Relaxed surfaces of Ca2HfO4 (Pbam)

Miller indices refer to the conventional cell with roughly a = 5.7 Å, b = 9.8 Å, c = 3.3 Å. A slab's termination, or an adsorbate's site, needn't be the most stable one. Unless it was free, the lattice is the bulk crystal's, which may come from another functional.

A (111) slab (16 Ca, 8 Hf and 32 O atoms), relaxed in r2SCAN:
56
Lattice="6.576 0 0 1.6191 10.2468 0 0 0 24.9915" pbc="T T F"
O 0.873 2.431 7.577
Ca 2.008 7.601 7.825
O 3.722 3.819 7.873
Ca 5.249 2.192 8.003
O 7.723 9.629 7.994
O 6.392 7.188 8.162
O 3.518 0.714 8.56
Hf 1.857 3.81 8.552
Hf 5.907 9.116 8.65
Ca 4.697 5.694 8.703
Ca 1.253 0.554 8.892
O 3.876 8.371 8.987
O 2.302 5.784 9.152
O 6.416 4.323 9.419
O 5.933 1.499 10.195
O 2.036 2.969 10.355
Ca 7.078 6.52 10.455
O 6.113 8.876 10.602
Ca 3.678 1.434 10.813
O 4.803 6.334 10.992
Hf 6.568 3.208 11.124
Hf 4.077 8.259 11.11
O 3.468 10.212 11.224
Ca 3.007 4.96 11.484
O 2.218 7.611 11.759
Ca 7.797 9.994 11.77
O 4.691 3.417 12.014
O 7.324 4.884 12.096
O 4.308 0.663 12.896
O 0.365 2.131 12.978
Ca 5.454 5.8 13.221
O 4.457 8.183 13.233
Ca 2.049 0.587 13.508
O 3.208 5.582 13.768
Hf 5.064 2.339 13.868
Hf 2.599 7.535 13.882
O 1.873 9.46 13.999
Ca 1.378 4.113 14.179
O 7.138 6.918 14.389
Ca 6.173 9.274 14.537
O 3.02 2.578 14.637
O 5.7 4.048 14.796
O 5.217 1.224 15.573
O 4.374 10.01 15.84
O 2.8 7.423 16.004
Ca 3.804 4.993 16.1
Hf 7.345 6.678 16.342
Ca 1.979 10.1 16.289
Hf 3.199 1.737 16.439
O 1.539 4.833 16.431
O 6.859 8.606 16.829
Ca 6.383 3.355 16.988
O 5.529 6.165 16.997
O 1.334 1.728 17.118
Ca 4.667 8.193 17.167
O 4.183 3.116 17.415

A (010) slab (8 Ca, 4 Hf and 16 O atoms), relaxed in r2SCAN:
28
Lattice="3.263 0 0 0 5.7093 0 0 0 33.6019" pbc="T T F"
O 1.632 1.032 7.634
Ca 0 2.371 7.867
O 0 4.361 8.958
Hf 1.632 5.679 9.367
O 0 1.25 9.918
Ca 0 3.237 11.242
O 1.632 4.913 11.296
O 1.632 2.063 12.444
Ca 0 0.379 12.525
O 0 4.148 13.885
Hf 1.632 2.848 14.347
O 0 1.555 14.784
Ca 0 5.333 16.111
O 1.632 3.649 16.245
O 1.632 0.794 17.357
Ca 0 2.478 17.491
O 0 4.41 18.818
Hf 1.632 5.702 19.255
O 0 1.293 19.717
Ca 0 3.234 21.077
O 1.632 4.918 21.158
O 1.632 2.058 22.306
Ca 0 0.383 22.36
O 0 4.105 23.684
Hf 1.632 2.825 24.235
O 0 1.506 24.644
Ca 0 5.225 25.735
O 1.632 3.887 25.968

A (101) slab (16 Ca, 8 Hf and 32 O atoms), relaxed in r2SCAN:
56
Lattice="6.576 0 0 0 9.8473 0 0 0 26.478" pbc="T T F"
O 0.844 3.186 7.911
O 3.688 4.539 7.863
Ca 4.499 6.522 8.149
Ca 5.238 3.004 8.361
Hf 1.806 4.807 8.461
O 2.301 6.831 8.561
O 6.131 0.327 9.115
O 6.389 5.602 9.077
O 3.527 1.78 9.327
Ca 0.588 8.063 9.485
Ca 1.26 1.713 9.668
Hf 4.338 0.069 9.938
O 4.786 7.904 9.97
O 1.987 4.512 10.425
O 2.305 9.308 10.532
O 5.912 3.082 10.651
Ca 2.972 6.798 10.95
Hf 6.548 4.992 11.057
Ca 3.663 3.179 11.26
O 0.717 6.877 11.54
O 4.545 0.406 11.875
O 4.679 5.435 11.879
O 1.862 1.884 12.079
Ca 5.488 8.036 12.4
Hf 2.467 9.826 12.545
Ca 6.189 1.84 12.663
O 3.22 7.953 12.981
O 0.348 4.472 13.139
O 0.611 9.395 13.339
O 4.315 3.029 13.497
Ca 1.345 6.763 13.815
Hf 5.068 4.902 13.933
Ca 2.047 3.112 14.078
O 5.673 6.808 14.399
O 2.856 0.511 14.599
O 2.99 5.33 14.603
O 0.242 1.953 14.938
Ca 3.872 8.103 15.218
Hf 0.987 0.068 15.421
Ca 4.563 1.874 15.528
O 1.623 8.005 15.827
O 5.229 4.384 15.946
O 5.548 9.436 16.053
O 2.749 2.98 16.508
Hf 3.197 4.993 16.54
Ca 6.275 6.637 16.81
Ca 0.37 3.14 16.993
O 4.008 6.704 17.151
O 1.145 0.678 17.401
O 1.404 5.251 17.363
O 5.234 1.908 17.917
Hf 5.729 9.731 18.017
Ca 2.296 7.928 18.117
Ca 3.036 1.598 18.329
O 0.114 8.109 18.567
O 3.847 9.463 18.615

A (110) slab (12 Ca, 6 Hf and 24 O atoms), relaxed in r2SCAN:
42
Lattice="3.263 0 0 0 11.3827 0 0 0 28.7141" pbc="T T F"
O 1.632 1.298 7.82
Ca 0 8.069 7.787
O 0 5.692 8.1
Ca 0 2.666 8.27
O 0 10.152 8.586
O 1.632 7.77 9.159
Hf 1.632 11.322 9.262
Hf 1.632 5.671 9.456
O 1.632 3.674 9.691
O 0 1.036 10.216
O 0 5.998 10.794
Ca 0 8.554 10.751
O 1.632 10.164 11.065
Ca 0 3.155 11.337
Ca 0 11.152 12.393
O 1.632 4.137 12.714
O 0 8.293 13.026
Ca 0 5.806 13.14
O 0 1.873 13.447
O 1.632 10.637 14.065
Hf 1.632 2.9 14.357
Hf 1.632 8.591 14.357
O 1.632 6.546 14.649
O 0 3.927 15.267
Ca 0 11.376 15.574
O 0 8.889 15.688
O 1.632 1.663 16
Ca 0 6.03 16.322
Ca 0 2.645 17.377
O 1.632 7.018 17.649
O 0 11.184 17.92
Ca 0 8.628 17.963
O 0 4.763 18.498
O 1.632 2.125 19.023
Hf 1.632 0.128 19.258
Hf 1.632 5.86 19.452
O 1.632 9.412 19.555
O 0 7.03 20.129
Ca 0 3.134 20.444
O 0 0.107 20.614
O 1.632 4.502 20.894
Ca 0 9.113 20.927

A (110) slab (24 Ca, 12 Hf and 48 O atoms), relaxed in r2SCAN:
84
Lattice="6.5261 0 0 0 11.3827 0 0 0 30.9612" pbc="T T F"
Ca 0 8.786 7.773
O 1.531 9.888 8.769
O 4.995 9.888 8.769
Ca 3.263 5.225 8.899
O 3.263 2.68 9.199
O 0 2.406 9.292
Ca 3.263 11.327 9.39
Ca 0 0.099 9.507
O 0 7.57 9.545
O 3.263 7.449 9.632
O 1.731 4.858 10.335
O 4.795 4.858 10.335
Hf 1.621 2.827 10.534
Hf 4.905 2.827 10.534
Hf 1.658 8.537 10.467
Hf 4.868 8.537 10.467
O 1.671 0.772 10.871
O 4.855 0.772 10.871
O 3.263 9.652 11.256
O 0 9.603 11.357
Ca 0 5.651 11.525
O 3.263 3.026 11.939
O 0 3.159 11.89
Ca 3.263 5.6 11.888
O 1.641 7.356 12.113
O 4.885 7.356 12.113
Ca 0 0.32 12.511
Ca 3.263 0.403 12.481
Ca 0 8.223 13.54
Ca 3.263 8.278 13.566
O 1.614 1.311 13.877
O 4.912 1.311 13.877
O 0 5.481 14.117
Ca 0 2.992 14.209
Ca 3.263 2.953 14.248
O 3.263 5.442 14.154
O 0 10.398 14.546
O 3.263 10.403 14.546
O 1.633 7.766 15.177
O 4.894 7.766 15.177
Hf 1.625 0.036 15.481
Hf 4.901 0.036 15.481
Hf 1.616 5.727 15.481
Hf 4.91 5.727 15.481
O 1.633 3.688 15.784
O 4.894 3.688 15.784
O 0 1.057 16.415
O 3.263 1.051 16.416
Ca 3.263 8.502 16.713
O 0 5.974 16.844
O 3.263 6.013 16.807
Ca 0 8.463 16.752
O 1.614 10.144 17.084
O 4.912 10.144 17.084
Ca 0 3.232 17.421
Ca 3.263 3.177 17.395
Ca 0 11.135 18.45
Ca 3.263 11.052 18.48
O 1.641 4.099 18.848
O 4.885 4.099 18.848
O 3.263 8.428 19.023
Ca 3.263 5.855 19.073
O 0 8.296 19.071
Ca 0 5.803 19.436
O 0 1.852 19.604
O 3.263 1.803 19.705
O 1.671 10.683 20.09
O 4.855 10.683 20.09
Hf 1.621 8.628 20.427
Hf 4.905 8.628 20.427
Hf 1.658 2.918 20.494
Hf 4.868 2.918 20.494
O 1.731 6.597 20.626
O 4.795 6.597 20.626
O 3.263 4.005 21.329
O 0 3.885 21.416
Ca 0 11.356 21.454
Ca 3.263 0.128 21.571
O 0 9.049 21.669
O 3.263 8.775 21.763
Ca 3.263 6.229 22.062
O 1.531 1.566 22.192
O 4.995 1.566 22.192
Ca 0 2.669 23.188

A (130) slab (48 Ca, 24 Hf and 96 O atoms), relaxed in r2SCAN:
168
Lattice="9.7891 0 0 0 19.757 0 0 0 26.7286" pbc="T T F"
Ca 0.012 12.965 7.574
O 1.664 11.496 7.91
O 8.151 11.484 7.883
O 0.002 8.808 8.222
O 1.658 14.595 8.204
O 8.177 14.568 8.2
O 3.309 8.796 8.294
O 6.479 8.788 8.289
O 4.891 14.436 8.414
O 1.431 2.127 8.485
O 3.233 18.61 8.542
O 9.775 19.179 8.544
O 6.272 1.168 8.612
Ca 6.697 12.978 8.726
Ca 3.105 12.994 8.769
Ca 6.548 15.939 8.941
Ca 3.274 15.996 8.859
Hf 1.779 0.257 9.026
Hf 1.614 9.869 8.982
Hf 8.175 9.864 8.969
O 6.577 18.335 8.998
Ca 0.014 15.712 9.096
Hf 8.027 0.075 9.216
Hf 4.914 19.549 9.199
Ca 3.149 3.444 9.273
Ca 0.003 3.569 9.289
Hf 4.899 9.623 9.253
Ca 6.619 3.298 9.388
Ca 6.555 6.826 9.543
O 3.635 1.327 9.602
Ca 3.229 6.858 9.552
Ca 9.776 6.949 9.563
O 4.895 5.01 9.708
O 8.128 5.11 9.725
O 8.436 1.945 9.848
O 1.625 5.18 9.756
O 6.419 10.854 10.043
O 3.358 10.813 10.098
O 9.784 10.55 10.245
O 1.671 8.206 10.483
O 4.901 8.163 10.547
O 8.102 8.209 10.477
O 1.652 16.542 10.696
O 4.848 16.491 10.654
O 8.217 16.482 10.687
O 3.235 13.933 10.946
O 0.026 14.024 10.935
O 6.568 13.96 10.907
O 1.556 19.695 10.974
O 8.142 19.418 11.149
O 4.958 19.413 11.172
O 6.503 3.525 11.635
O 3.207 3.585 11.622
Ca 6.548 17.775 11.607
O 0.05 3.64 11.652
Ca 3.272 17.807 11.679
Ca 0.02 17.874 11.658
Ca 3.27 1.231 11.949
Ca 9.705 1.335 11.923
Hf 4.888 4.86 11.891
Hf 8.154 4.903 11.911
Hf 1.624 4.972 11.915
Ca 9.787 8.815 11.927
Hf 4.907 14.818 11.852
Hf 1.641 14.867 11.916
Hf 8.172 14.86 11.911
Ca 6.549 1.186 12.068
O 6.508 6.213 12.079
O 3.303 6.272 12.114
O 9.746 6.299 12.113
Ca 6.576 8.595 12.131
Ca 3.213 8.673 12.095
Ca 6.517 11.806 12.139
Ca 0.017 11.878 12.053
Ca 3.286 11.829 12.175
O 4.904 10.144 12.804
O 8.142 10.229 12.825
O 1.651 10.258 12.832
O 6.512 15.748 12.966
O 0.006 15.751 13.022
O 3.306 15.751 12.998
O 8.167 13.193 13.149
O 1.636 13.228 13.176
O 4.919 13.205 13.158
O 1.607 1.685 13.571
O 4.89 1.662 13.553
O 8.148 1.697 13.58
O 3.22 18.896 13.73
O 6.52 18.896 13.707
O 0.014 18.899 13.762
O 4.875 4.632 13.896
O 1.622 4.747 13.924
O 8.173 4.662 13.903
Ca 0.009 3.084 14.589
Ca 3.24 3.061 14.553
Ca 3.313 6.217 14.634
Ca 9.74 6.296 14.598
O 3.223 8.618 14.614
O 6.569 8.591 14.616
O 0.018 8.678 14.65
Ca 6.509 3.012 14.676
Ca 9.766 13.704 14.661
Hf 4.885 0.024 14.813
Hf 8.143 0.03 14.817
Ca 6.528 6.075 14.802
Hf 4.902 9.918 14.814
Hf 1.638 10.03 14.838
Hf 8.161 9.987 14.818
Ca 6.61 13.555 14.806
Ca 3.256 13.66 14.78
Hf 1.619 0.072 14.876
Ca 3.254 16.841 15.05
O 3.319 11.305 15.107
O 6.477 11.25 15.076
O 0.023 11.366 15.094
Ca 6.506 16.774 15.07
Ca 9.767 16.873 15.122
O 1.568 15.234 15.557
O 8.173 15.229 15.58
O 6.5 0.866 15.793
O 9.748 0.93 15.822
O 3.291 0.958 15.783
O 4.97 14.952 15.755
O 4.874 18.106 16.032
O 8.098 18.165 16.041
O 1.678 18.156 16.075
O 1.625 6.727 16.182
O 4.855 6.684 16.245
O 8.214 6.681 16.252
O 6.532 4.341 16.484
O 3.168 4.077 16.631
O 0.107 4.036 16.685
O 7.879 12.945 16.88
O 4.901 9.711 16.972
O 8.188 9.78 17.004
O 1.631 9.88 17.02
O 2.891 13.563 17.127
Ca 6.54 7.941 17.165
Ca 3.297 8.032 17.177
Ca 9.761 8.064 17.185
Ca 9.696 11.592 17.34
Ca 6.523 11.322 17.44
Hf 1.627 5.267 17.475
Ca 3.377 11.447 17.455
Hf 8.288 14.815 17.512
Hf 1.612 15.098 17.529
Ca 6.512 18.935 17.633
Hf 4.912 5.021 17.747
Hf 4.747 14.634 17.703
O 9.738 16.313 17.731
Hf 8.14 5.026 17.76
Ca 9.767 18.708 17.788
Ca 3.252 18.651 17.87
Ca 3.421 1.896 17.959
Ca 9.618 1.912 18.002
O 0.254 13.723 18.117
O 5.095 12.763 18.244
O 6.54 15.468 18.184
O 3.293 16.037 18.187
O 1.635 0.454 18.314
O 0.048 6.103 18.44
O 3.217 6.094 18.435
O 4.869 0.295 18.525
O 8.138 0.322 18.529
O 6.524 6.082 18.506
O 4.862 3.394 18.819
O 8.164 3.406 18.846
Ca 6.514 1.925 19.155
